Relaxed crystal structures

Zr4Zn2O (C2/m), relaxed in PBEsol:
{"group": "C2/m", "cell": {"a": 11.112, "b": 3.336, "c": 7.888, "beta": 125.23}, "sites": [["Zr", "4i", 0.0987, 0, 0.3509], ["Zr", "4i", 0.3486, 0, 0.9474], ["Zn", "4i", 0.3777, 0, 0.3345], ["O", "2a", 0, 0, 0]]}

HfZrCO (R3m), relaxed in r2SCAN:
{"group": "R3m", "cell": {"a": 3.257, "c": 16.193}, "sites": [["Hf", "3a", 0, 0, 0], ["Zr", "3a", 0, 0, 0.4857], ["C", "3a", 0, 0, 0.7399], ["O", "3a", 0, 0, 0.2465]]}
